Relaxed structures: P6/mmm YB2(10-11) on Fm-3m TiC(100)

3 cells of YB2(10-11) on 5 of TiC(100), with [01-1-1] along [01-3]; the film is strained by +0.8% and −2.2% in the plane and +0.3% along its normal. The learned potential PET-MAD placed the film on the substrate, for up to three pairs of terminations. DFT then relaxed up to 6 Å on each side of the interface, with the rest of the substrate held and the rest of the film rigid, and the same atoms of each slab alone.

The interface (36 B, 30 C, 30 Ti and 18 Y atoms), relaxed in r2SCAN+rVV10:
114
Lattice="3.0589 6.1178 0 -6.1178 3.0589 0 0 0 38.4" pbc="T T F"
C -0.001 0 6.875
C -3.06 3.059 6.875
C -0.001 3.059 6.875
C -3.06 6.118 6.875
C -0.001 6.118 6.875
Ti -1.531 1.53 6.976
Ti -4.59 4.589 6.976
Ti -1.531 4.589 6.976
Ti 1.528 4.589 6.976
Ti -1.531 7.648 6.976
C -1.531 1.529 9.049
C -4.59 4.588 9.049
C -1.531 4.588 9.049
C 1.528 4.588 9.049
C -1.531 7.647 9.049
Ti -0.001 0.002 9.065
Ti -3.06 3.061 9.065
Ti -0.001 3.061 9.065
Ti -3.06 6.12 9.065
Ti -0.001 6.12 9.065
Ti -1.531 1.532 11.21
C -3.059 3.058 11.202
C 0 3.058 11.202
Ti -4.589 4.591 11.21
Ti -1.531 4.591 11.21
Ti 1.528 4.591 11.21
C -3.059 6.117 11.202
C 0 6.117 11.202
C 3.059 6.117 11.202
Ti -1.53 7.65 11.21
Ti -3.066 3.071 13.334
Ti -3.068 6.116 13.347
Ti -0.005 6.11 13.342
Ti -3.058 9.174 13.348
C -1.531 1.526 13.392
Ti 0.001 3.071 13.354
C -4.584 4.588 13.37
C -1.532 4.588 13.384
C 1.519 4.587 13.377
C -1.536 7.654 13.384
Ti -1.512 1.517 15.437
C -3.054 3.048 15.534
Ti -4.633 4.599 15.49
Ti -1.514 4.574 15.498
Ti 1.518 4.603 15.505
C -3.061 6.144 15.514
Ti -1.54 7.65 15.46
C -0.006 0.01 15.565
C -0.03 3.043 15.566
C -0.004 6.135 15.553
Ti -3.066 3.129 17.493
Ti -3.09 6.162 17.503
Ti -0.057 6.091 17.581
Ti -6.032 3.045 17.707
Ti -0.004 3.063 17.729
C -4.528 4.604 17.653
C 1.478 4.558 17.702
C -1.583 4.574 17.823
C -1.544 7.636 17.963
C -1.51 1.345 18.267
B -1.339 4.468 19.46
B -2.297 7.473 19.521
B -0.518 1.401 19.598
Y -3.042 2.08 20.032
Y -4.114 5.132 19.994
Y 1.138 5.18 20.013
B -0.409 3.038 20.314
B -5.606 3.014 20.352
B -1.399 6.059 20.353
B -4.454 3.379 21.892
B 0.671 3.375 21.885
B -0.345 6.41 21.895
Y -1.881 4.216 22.203
Y -2.889 7.269 22.194
Y -0.872 1.178 22.256
B -4.436 5.066 22.648
B -3.418 2.012 22.65
B 0.677 5.062 22.658
B -2.339 2.373 24.176
B -3.352 5.424 24.167
B 1.756 5.419 24.172
Y -4.878 3.219 24.548
Y 0.22 3.219 24.548
Y -0.799 6.278 24.548
B -1.3 1.012 24.924
B -2.32 4.07 24.924
B -3.34 7.129 24.924
B -0.207 1.376 26.473
B -1.227 4.435 26.473
B -2.246 7.494 26.473
Y -2.746 2.23 26.849
Y -3.766 5.289 26.849
Y 1.332 5.289 26.849
B -5.282 3.083 27.213
B -0.184 3.083 27.213
B -1.204 6.142 27.213
B -4.191 3.447 28.815
B 0.907 3.447 28.815
B -0.112 6.506 28.815
Y -0.597 1.247 29.097
Y -1.617 4.306 29.097
Y -2.636 7.365 29.097
B -3.186 2.083 29.518
B -4.206 5.141 29.518
B 0.892 5.141 29.518
B -1.978 2.485 31.107
B -2.998 5.544 31.107
B 2.101 5.544 31.107
B -0.957 1.125 31.55
B -1.977 4.184 31.55
B -2.997 7.242 31.55
Y -4.518 3.34 31.581
Y 0.581 3.34 31.581
Y -0.439 6.399 31.581

The strained slab of P6/mmm YB2(10-11) alone (36 B and 18 Y atoms), relaxed in r2SCAN+rVV10:
54
Lattice="3.0589 6.1178 0 -6.1178 3.0589 0 0 0 25.6" pbc="T T F"
Y -3.082 2.121 6.929
Y -4.101 5.18 6.929
Y 0.997 5.18 6.929
B -0.544 1.267 6.966
B -1.564 4.326 6.966
B -2.584 7.385 6.966
B -5.622 2.973 7.453
B -0.524 2.974 7.453
B -1.544 6.033 7.453
B -4.444 3.367 8.982
B 0.654 3.366 8.982
B -0.365 6.425 8.982
Y -0.92 1.142 9.392
Y -1.94 4.201 9.392
Y -2.959 7.26 9.392
B -3.431 2.005 9.711
B -4.45 5.064 9.712
B 0.648 5.063 9.711
B -2.352 2.364 11.281
B -3.371 5.423 11.281
B 1.727 5.423 11.281
Y -4.9 3.215 11.65
Y 0.198 3.215 11.65
Y -0.821 6.274 11.65
B -1.322 1.008 12.026
B -2.342 4.067 12.026
B -3.361 7.125 12.026
B -0.229 1.372 13.576
B -1.248 4.431 13.576
B -2.268 7.49 13.576
Y -2.768 2.226 13.951
Y -3.788 5.285 13.951
Y 1.311 5.285 13.951
B -5.304 3.079 14.315
B -0.206 3.079 14.315
B -1.225 6.138 14.315
B -4.213 3.443 15.918
B 0.885 3.443 15.918
B -0.134 6.502 15.918
Y -0.619 1.243 16.199
Y -1.639 4.302 16.199
Y -2.658 7.361 16.199
B -3.208 2.079 16.621
B -4.228 5.138 16.621
B 0.871 5.138 16.621
B -2 2.481 18.21
B -3.019 5.54 18.21
B 2.079 5.54 18.21
B -0.979 1.121 18.652
Y -4.539 3.336 18.684
Y 0.559 3.336 18.684
B -1.999 4.18 18.652
Y -0.461 6.395 18.684
B -3.018 7.239 18.652
